Relaxed structures from a DFT study of V on Mo's site at the 1/2⟨111⟩ edge dislocation in Mo (Im-3m)

They can include metastable forms and reference structures, such as a clean host or a free molecule. Learned potentials proposed many of the starting structures, and made any amorphous part.

The defect in the dipole's cell (Mo608V), relaxed in PBEsol with the first 429 atoms held:
609
Lattice="39.4671 0 0 0.48 30.9928 -2.5555 0 0 7.6665" pbc="T T T"
Mo 0.737 15.525 -1.279
Mo 19.166 15.548 -1.276
Mo 3.352 15.666 -1.283
Mo 16.553 15.688 -1.271
Mo 5.978 15.79 -1.285
Mo 13.926 15.808 -1.269
Mo 8.623 15.868 -1.281
Mo 11.278 15.875 -1.274
Mo 19.305 20.083 -1.265
Mo 3.249 20.169 -1.292
Mo 16.651 20.191 -1.264
Mo 5.921 20.255 -1.288
Mo 8.605 20.305 -1.281
Mo 11.294 20.31 -1.274
Mo 13.979 20.27 -1.267
Mo 3.116 24.606 -1.279
Mo 16.776 24.633 -1.279
Mo 5.853 24.684 -1.278
Mo 8.585 24.732 -1.278
Mo 11.314 24.739 -1.277
Mo 14.043 24.704 -1.277
Mo 19.711 28.874 -1.284
Mo 2.982 28.958 -1.275
Mo 16.897 29.002 -1.282
Mo 5.782 29.067 -1.276
Mo 8.563 29.141 -1.276
Mo 14.105 29.103 -1.283
Mo 11.332 29.156 -1.281
Mo 7.921 9.15 -0.061
Mo 0.536 0.027 -0.001
Mo 17.433 0.123 -0.001
Mo 3.369 0.162 -0.002
Mo 6.193 0.287 -0.003
Mo 14.602 0.259 -0.001
Mo 8.998 0.365 -0.001
Mo 11.792 0.355 -0.001
Mo 26 4.092 0.002
Mo 28.751 4.053 -0.001
Mo 31.499 4.063 -0.003
Mo 34.255 4.121 -0.004
Mo 23.237 4.174 0.003
Mo 37.024 4.211 -0.005
Mo 0.342 4.321 -0.009
Mo 20.457 4.281 0.006
Mo 3.151 4.448 -0.015
Mo 17.654 4.41 0.012
Mo 6.005 4.602 -0.018
Mo 14.806 4.567 0.015
Mo 11.882 4.737 0
Mo 8.942 4.756 -0.001
Mo 26.061 8.509 -0.007
Mo 28.769 8.474 -0.003
Mo 31.477 8.481 0.001
Mo 34.185 8.527 0.005
Mo 23.36 8.578 -0.009
Mo 36.887 8.604 0.007
Mo 20.668 8.673 -0.008
Mo 39.581 8.703 0.005
Mo 2.783 8.817 0
Mo 17.996 8.785 -0.003
Mo 15.368 8.926 0.015
Mo 5.402 8.957 -0.021
Mo 10.372 9.237 0.008
Mo 28.786 12.909 -0.006
Mo 31.459 12.915 0.003
Mo 26.12 12.958 -0.013
Mo 34.122 12.977 0.009
Mo 23.472 13.054 -0.015
Mo 36.768 13.08 0.011
Mo 20.845 13.179 -0.012
Mo 39.395 13.207 0.009
Mo 2.541 13.349 0.006
Mo 18.233 13.32 -0.008
Mo 5.145 13.5 0.004
Mo 15.631 13.474 -0.004
Mo 7.76 13.626 0.002
Mo 13.021 13.609 -0.001
Mo 10.391 13.67 0
Mo 20.969 17.727 0.007
Mo 39.271 17.75 -0.011
Mo 2.426 17.883 -0.013
Mo 18.353 17.864 0.012
Mo 5.066 17.995 -0.012
Mo 15.719 17.981 0.014
Mo 7.724 18.072 -0.007
Mo 10.396 18.096 0.002
Mo 13.065 18.064 0.01
Mo 2.286 22.367 -0.008
Mo 15.813 22.448 0.007
Mo 18.508 22.36 0.006
Mo 4.986 22.452 -0.007
Mo 7.693 22.509 -0.004
Mo 10.401 22.529 0.001
Mo 13.109 22.507 0.004
Mo 2.124 26.756 0.004
Mo 18.688 26.756 -0.007
Mo 4.898 26.854 0.002
Mo 7.657 26.924 0.001
Mo 10.407 26.95 0
Mo 13.156 26.926 -0.003
Mo 15.914 26.857 -0.004
Mo 21.696 30.924 -0.001
Mo 12.836 9.119 0.058
Mo 4.847 6.682 1.25
Mo 7.726 6.818 1.226
Mo 22.242 2.038 1.281
Mo 36.157 2.006 1.274
Mo 38.969 2.127 1.272
Mo 19.421 2.17 1.283
Mo 2.33 2.26 1.269
Mo 16.58 2.319 1.285
Mo 5.179 2.408 1.269
Mo 8.033 2.543 1.271
Mo 13.721 2.477 1.281
Mo 10.875 2.571 1.279
Mo 25.12 6.316 1.276
Mo 27.85 6.268 1.276
Mo 30.578 6.262 1.276
Mo 33.309 6.298 1.277
Mo 22.385 6.396 1.278
Mo 36.044 6.367 1.277
Mo 19.643 6.496 1.283
Mo 38.785 6.46 1.275
Mo 2.066 6.567 1.267
Mo 16.886 6.612 1.296
Mo 14.068 6.742 1.31
Mo 11.056 6.852 1.3
Mo 27.882 10.699 1.27
Mo 30.571 10.69 1.277
Mo 33.258 10.725 1.284
Mo 22.534 10.842 1.262
Mo 25.2 10.752 1.264
Mo 35.934 10.801 1.29
Mo 38.594 10.906 1.29
Mo 1.764 11.03 1.288
Mo 19.887 10.957 1.265
Mo 17.268 11.093 1.27
Mo 4.369 11.178 1.281
Mo 14.681 11.264 1.281
Mo 6.945 11.353 1.271
Mo 12.107 11.42 1.286
Mo 9.524 11.462 1.274
Mo 22.646 15.356 1.27
Mo 38.463 15.43 1.279
Mo 20.036 15.499 1.276
Mo 1.608 15.573 1.275
Mo 17.425 15.642 1.284
Mo 4.225 15.71 1.271
Mo 6.857 15.822 1.271
Mo 14.804 15.772 1.287
Mo 9.509 15.879 1.276
Mo 12.163 15.86 1.284
Mo 1.477 20.097 1.264
Mo 4.138 20.201 1.263
Mo 14.872 20.248 1.29
Mo 17.538 20.157 1.291
Mo 6.814 20.276 1.27
Mo 9.502 20.311 1.276
Mo 12.19 20.302 1.284
Mo 4.029 24.635 1.277
Mo 17.689 24.604 1.276
Mo 6.765 24.704 1.276
Mo 9.495 24.739 1.278
Mo 12.223 24.732 1.278
Mo 14.953 24.684 1.278
Mo 1.106 28.876 1.282
Mo 3.917 28.997 1.28
Mo 17.833 28.961 1.272
Mo 6.712 29.097 1.28
Mo 12.255 29.145 1.275
Mo 15.033 29.074 1.272
Mo 9.486 29.154 1.278
Mo 37.95 4.246 2.55
Mo 1.275 4.361 2.545
Mo 4.096 4.495 2.539
Mo 6.971 4.659 2.537
Mo 26.964 8.493 2.55
Mo 21.564 8.639 2.547
Mo 24.26 8.552 2.547
Mo 6.254 9.014 2.521
Mo 8.748 9.203 2.507
Mo 27.007 12.936 2.544
Mo 24.353 13.019 2.54
Mo 21.718 13.135 2.542
Mo 19.102 13.271 2.546
Mo 0.676 17.796 2.544
Mo 3.303 17.923 2.542
Mo 5.95 18.025 2.544
Mo 3.185 22.398 2.547
Mo 5.887 22.475 2.549
Mo 19.617 26.718 2.547
Mo 1.48 0.072 2.554
Mo 18.378 0.075 2.554
Mo 4.312 0.206 2.554
Mo 15.544 0.216 2.554
Mo 7.13 0.321 2.553
Mo 12.727 0.331 2.556
Mo 9.93 0.373 2.554
Mo 24.16 4.143 2.558
Mo 26.917 4.074 2.557
Mo 29.666 4.051 2.554
Mo 32.417 4.078 2.552
Mo 35.176 4.148 2.552
Mo 21.386 4.243 2.561
Mo 18.592 4.365 2.566
Mo 15.761 4.51 2.57
Mo 12.871 4.684 2.567
Mo 9.923 4.78 2.555
Mo 29.671 8.472 2.554
Mo 32.38 8.492 2.558
Mo 35.087 8.55 2.561
Mo 37.787 8.635 2.562
Mo 1.008 8.739 2.56
Mo 18.882 8.746 2.551
Mo 3.665 8.86 2.552
Mo 16.235 8.876 2.562
Mo 13.665 9.045 2.599
Mo 11.18 9.222 2.593
Mo 29.677 12.905 2.552
Mo 32.348 12.93 2.561
Mo 35.006 13.008 2.566
Mo 37.646 13.12 2.566
Mo 0.801 13.253 2.564
Mo 3.409 13.399 2.561
Mo 16.498 13.422 2.551
Mo 6.015 13.547 2.559
Mo 13.892 13.569 2.553
Mo 8.635 13.652 2.557
Mo 11.269 13.661 2.556
Mo 19.227 17.82 2.566
Mo 16.6 17.945 2.569
Mo 13.952 18.041 2.567
Mo 8.614 18.086 2.55
Mo 11.287 18.092 2.56
Mo 19.405 22.326 2.561
Mo 16.712 22.421 2.562
Mo 8.596 22.52 2.553
Mo 11.304 22.526 2.557
Mo 14.012 22.491 2.56
Mo 3.05 26.791 2.558
Mo 16.837 26.826 2.55
Mo 5.819 26.882 2.557
Mo 8.574 26.938 2.556
Mo 11.323 26.948 2.554
Mo 14.074 26.907 2.552
Mo 39.539 30.976 2.555
Mo 23.177 1.997 3.836
Mo 37.092 2.045 3.829
Mo 20.364 2.124 3.837
Mo 0.443 2.17 3.827
Mo 3.277 2.308 3.824
Mo 17.53 2.267 3.84
Mo 14.674 2.425 3.839
Mo 6.132 2.458 3.825
Mo 8.98 2.568 3.826
Mo 11.822 2.555 3.837
Mo 26.031 6.296 3.831
Mo 28.759 6.262 3.831
Mo 31.488 6.269 3.831
Mo 34.22 6.318 3.832
Mo 23.297 6.366 3.832
Mo 36.957 6.397 3.832
Mo 0.233 6.494 3.828
Mo 20.558 6.461 3.835
Mo 2.987 6.605 3.816
Mo 17.809 6.572 3.845
Mo 5.788 6.724 3.801
Mo 8.73 6.847 3.791
Mo 26.093 10.73 3.821
Mo 28.778 10.691 3.827
Mo 31.467 10.697 3.834
Mo 34.152 10.747 3.842
Mo 23.421 10.809 3.817
Mo 36.823 10.834 3.845
Mo 20.767 10.916 3.819
Mo 39.476 10.945 3.845
Mo 18.138 11.045 3.824
Mo 2.636 11.076 3.842
Mo 5.231 11.236 3.833
Mo 15.54 11.203 3.832
Mo 7.805 11.399 3.826
Mo 12.967 11.376 3.841
Mo 10.387 11.468 3.835
Mo 23.518 15.311 3.824
Mo 36.719 15.337 3.837
Mo 20.905 15.451 3.829
Mo 39.334 15.478 3.833
Mo 2.48 15.62 3.828
Mo 18.296 15.595 3.837
Mo 15.679 15.732 3.841
Mo 5.101 15.752 3.825
Mo 7.739 15.848 3.828
Mo 13.045 15.837 3.841
Mo 10.394 15.881 3.835
Mo 2.362 20.134 3.819
Mo 18.423 20.121 3.846
Mo 5.028 20.23 3.821
Mo 15.762 20.221 3.846
Mo 7.709 20.293 3.827
Mo 10.398 20.313 3.834
Mo 13.085 20.288 3.841
Mo 2.202 24.575 3.833
Mo 18.602 24.572 3.83
Mo 4.942 24.661 3.832
Mo 7.675 24.72 3.832
Mo 10.405 24.741 3.833
Mo 13.133 24.72 3.833
Mo 15.864 24.66 3.832
Mo 2.045 28.918 3.836
Mo 18.771 28.919 3.827
Mo 4.851 29.034 3.835
Mo 15.964 29.04 3.828
Mo 7.638 29.122 3.835
Mo 13.179 29.128 3.829
Mo 10.409 29.159 3.832
Mo 15.018 6.695 3.86
Mo 12.106 6.833 3.881
Mo 19.324 0.027 5.11
Mo 2.425 0.117 5.11
Mo 5.254 0.248 5.109
Mo 16.488 0.17 5.109
Mo 8.065 0.348 5.109
Mo 13.663 0.298 5.111
Mo 10.86 0.369 5.109
Mo 25.081 4.116 5.113
Mo 27.834 4.061 5.111
Mo 30.582 4.054 5.108
Mo 33.335 4.097 5.107
Mo 22.313 4.207 5.115
Mo 36.099 4.179 5.106
Mo 19.526 4.322 5.119
Mo 38.878 4.283 5.103
Mo 2.211 4.403 5.099
Mo 5.047 4.546 5.093
Mo 16.71 4.458 5.126
Mo 13.843 4.626 5.127
Mo 7.948 4.712 5.099
Mo 10.895 4.772 5.108
Mo 25.16 8.528 5.103
Mo 27.866 8.482 5.106
Mo 30.574 8.474 5.11
Mo 33.283 8.508 5.114
Mo 22.462 8.607 5.102
Mo 35.988 8.576 5.117
Mo 19.774 8.708 5.104
Mo 38.685 8.668 5.117
Mo 1.898 8.776 5.114
Mo 17.114 8.829 5.112
Mo 4.54 8.907 5.101
Mo 14.512 8.981 5.139
Mo 7.095 9.082 5.061
Mo 9.574 9.234 5.087
Mo 27.895 12.919 5.101
Mo 30.568 12.907 5.111
Mo 25.235 12.986 5.096
Mo 33.236 12.951 5.118
Mo 35.888 13.042 5.121
Mo 22.594 13.093 5.096
Mo 19.972 13.224 5.099
Mo 38.521 13.163 5.121
Mo 1.672 13.3 5.119
Mo 4.277 13.45 5.115
Mo 17.365 13.37 5.104
Mo 14.762 13.523 5.107
Mo 6.886 13.59 5.114
Mo 12.146 13.64 5.111
Mo 9.513 13.667 5.112
Mo 1.55 17.84 5.099
Mo 20.099 17.774 5.12
Mo 17.478 17.906 5.124
Mo 4.184 17.96 5.098
Mo 14.837 18.013 5.123
Mo 6.836 18.051 5.101
Mo 9.504 18.094 5.109
Mo 12.177 18.081 5.118
Mo 4.085 22.426 5.103
Mo 17.611 22.392 5.118
Mo 6.79 22.494 5.105
Mo 9.499 22.527 5.11
Mo 12.207 22.519 5.113
Mo 14.913 22.471 5.117
Mo 3.974 26.824 5.113
Mo 17.761 26.792 5.105
Mo 6.739 26.905 5.112
Mo 9.491 26.947 5.111
Mo 12.239 26.94 5.108
Mo 14.993 26.884 5.107
Mo 20.75 30.972 5.11
Mo 12.011 9.179 5.168
Mo 6.746 6.771 6.35
Mo 21.304 2.08 6.392
Mo 38.03 2.085 6.383
Mo 1.385 2.214 6.382
Mo 18.477 2.218 6.394
Mo 4.227 2.357 6.38
Mo 15.628 2.372 6.396
Mo 7.084 2.505 6.384
Mo 12.77 2.521 6.391
Mo 9.927 2.575 6.386
Mo 24.209 6.34 6.387
Mo 26.94 6.28 6.386
Mo 29.668 6.26 6.387
Mo 32.398 6.281 6.387
Mo 35.132 6.341 6.387
Mo 21.472 6.427 6.389
Mo 37.871 6.428 6.387
Mo 1.149 6.53 6.381
Mo 18.727 6.533 6.397
Mo 3.913 6.644 6.367
Mo 15.956 6.653 6.412
Mo 13.098 6.794 6.433
Mo 9.837 6.851 6.375
Mo 26.987 10.712 6.378
Mo 29.674 10.688 6.385
Mo 32.363 10.709 6.392
Mo 24.31 10.779 6.374
Mo 35.044 10.772 6.399
Mo 21.649 10.878 6.373
Mo 37.71 10.868 6.401
Mo 0.888 10.987 6.401
Mo 19.011 11 6.377
Mo 3.505 11.125 6.396
Mo 16.403 11.146 6.383
Mo 6.089 11.297 6.385
Mo 13.826 11.325 6.396
Mo 8.665 11.438 6.381
Mo 11.248 11.452 6.396
Mo 21.775 15.403 6.383
Mo 37.592 15.383 6.391
Mo 29.687 19.545 -1.285
Mo 27.106 19.625 -1.288
Mo 32.264 19.611 -1.273
Mo 24.531 19.794 -1.278
Mo 34.839 19.767 -1.28
Mo 37.435 19.927 -1.288
Mo 21.934 19.953 -1.27
Mo 0.596 20.057 -1.292
Mo 27.984 24.166 -1.329
Mo 31.335 24.163 -1.252
Mo 25.056 24.302 -1.306
Mo 22.266 24.426 -1.293
Mo 37.087 24.396 -1.264
Mo 19.515 24.538 -1.282
Mo 39.84 24.508 -1.275
Mo 28.255 28.438 -1.287
Mo 31.095 28.431 -1.271
Mo 33.942 28.542 -1.27
Mo 25.402 28.571 -1.285
Mo 22.546 28.73 -1.286
Mo 36.798 28.695 -1.27
Mo 39.631 28.832 -1.273
Mo 34.286 24.277 -1.247
Mo 28.804 17.344 -0.002
Mo 26.181 17.432 0.001
Mo 31.435 17.355 -0.005
Mo 34.055 17.458 -0.006
Mo 23.574 17.576 0.003
Mo 36.662 17.604 -0.008
Mo 28.887 21.783 -0.036
Mo 31.321 21.805 0.045
Mo 26.402 21.951 -0.046
Mo 33.817 21.99 0.032
Mo 23.835 22.121 -0.009
Mo 36.407 22.141 0.002
Mo 21.189 22.253 0.002
Mo 39.065 22.263 -0.006
Mo 30.155 26.219 -0.002
Mo 27.207 26.31 -0.015
Mo 33.104 26.34 0.019
Mo 24.315 26.487 -0.017
Mo 35.978 26.507 0.015
Mo 21.483 26.634 -0.013
Mo 38.799 26.641 0.009
Mo 30.145 30.624 -0.001
Mo 27.349 30.667 -0.002
Mo 32.943 30.679 0.001
Mo 24.531 30.782 -0.001
Mo 35.762 30.796 0
Mo 38.595 30.931 0
Mo 26.011 24.254 1.241
Mo 30.587 1.847 1.276
Mo 25.041 1.925 1.281
Mo 27.82 1.853 1.279
Mo 33.362 1.904 1.274
Mo 27.91 15.141 1.27
Mo 30.564 15.125 1.277
Mo 25.269 15.228 1.267
Mo 33.213 15.182 1.282
Mo 35.845 15.293 1.283
Mo 27.966 19.586 1.268
Mo 30.545 19.551 1.282
Mo 25.39 19.733 1.272
Mo 33.123 19.654 1.282
Mo 35.701 19.824 1.272
Mo 22.803 19.904 1.283
Mo 20.184 20.041 1.289
Mo 38.308 19.972 1.265
Mo 29.051 24.16 1.271
Mo 32.341 24.184 1.331
Mo 35.23 24.318 1.302
Mo 23.188 24.385 1.257
Mo 38.007 24.435 1.287
Mo 1.288 24.542 1.278
Mo 20.431 24.503 1.271
Mo 29.201 28.426 1.273
Mo 26.356 28.519 1.271
Mo 32.04 28.452 1.286
Mo 34.895 28.593 1.285
Mo 23.496 28.679 1.268
Mo 37.745 28.742 1.285
Mo 20.654 28.828 1.27
Mo 34.925 17.504 2.549
Mo 37.53 17.654 2.547
Mo 27.232 21.881 2.495
Mo 24.702 22.071 2.537
Mo 0.491 22.299 2.548
Mo 25.268 26.43 2.536
Mo 22.422 26.588 2.541
Mo 29.681 17.335 2.553
Mo 27.053 17.393 2.555
Mo 32.31 17.381 2.551
Mo 24.441 17.525 2.558
Mo 21.839 17.678 2.561
Mo 29.698 21.796 2.559
Mo 32.15 21.858 2.613
Mo 34.67 22.044 2.573
Mo 22.076 22.213 2.556
Mo 37.289 22.185 2.554
Mo 31.129 26.232 2.566
Mo 28.197 26.258 2.555
Mo 34.07 26.397 2.572
Mo 36.924 26.555 2.569
Mo 39.732 26.681 2.562
Mo 28.283 30.642 2.554
Mo 31.076 30.632 2.555
Mo 25.473 30.738 2.554
Mo 33.88 30.713 2.557
Mo 36.706 30.84 2.555
Mo 22.643 30.875 2.555
Mo 28.742 1.844 3.834
Mo 25.97 1.895 3.836
Mo 31.51 1.859 3.83
Mo 34.291 1.935 3.83
Mo 28.794 15.127 3.828
Mo 31.448 15.136 3.835
Mo 26.147 15.193 3.823
Mo 34.093 15.215 3.839
Mo 28.824 19.556 3.823
Mo 31.406 19.573 3.838
Mo 26.246 19.674 3.824
Mo 33.981 19.707 3.835
Mo 23.669 19.851 3.836
Mo 36.566 19.878 3.825
Mo 21.06 19.998 3.843
Mo 39.184 20.016 3.82
Mo 26.982 24.206 3.785
V 30.246 24.178 3.847
Mo 24.121 24.345 3.807
Mo 21.347 24.465 3.823
Mo 38.925 24.472 3.838
Mo 30.148 28.423 3.835
Mo 27.306 28.474 3.827
Mo 32.991 28.494 3.839
Mo 24.449 28.625 3.825
Mo 35.847 28.644 3.841
Mo 21.598 28.78 3.825
Mo 38.689 28.788 3.839
Mo 33.33 24.232 3.872
Mo 36.159 24.358 3.854
Mo 30.558 17.339 5.108
Mo 27.928 17.364 5.11
Mo 33.184 17.415 5.106
Mo 25.311 17.476 5.113
Mo 22.707 17.627 5.115
Mo 35.794 17.553 5.104
Mo 38.4 17.703 5.101
Mo 28.057 21.821 5.055
Mo 30.493 21.799 5.124
Mo 25.556 22.015 5.08
Mo 35.533 22.094 5.12
Mo 22.958 22.169 5.107
Mo 38.174 22.226 5.106
Mo 1.388 22.334 5.103
Mo 20.299 22.29 5.115
Mo 29.19 26.218 5.105
Mo 32.125 26.284 5.119
Mo 26.234 26.368 5.093
Mo 23.365 26.54 5.095
Mo 35.031 26.456 5.129
Mo 37.863 26.599 5.122
Mo 1.196 26.72 5.116
Mo 20.549 26.677 5.1
Mo 29.214 30.628 5.111
Mo 26.413 30.698 5.109
Mo 32.008 30.651 5.112
Mo 23.587 30.828 5.11
Mo 34.821 30.754 5.111
Mo 37.65 30.885 5.111
Mo 32.976 21.925 5.159
Mo 29.665 1.84 6.388
Mo 26.895 1.871 6.392
Mo 32.435 1.879 6.385
Mo 24.111 1.959 6.392
Mo 35.223 1.968 6.385
Mo 29.679 15.122 6.385
Mo 27.027 15.163 6.38
Mo 32.332 15.155 6.392
Mo 24.393 15.267 6.379
Mo 34.97 15.252 6.394
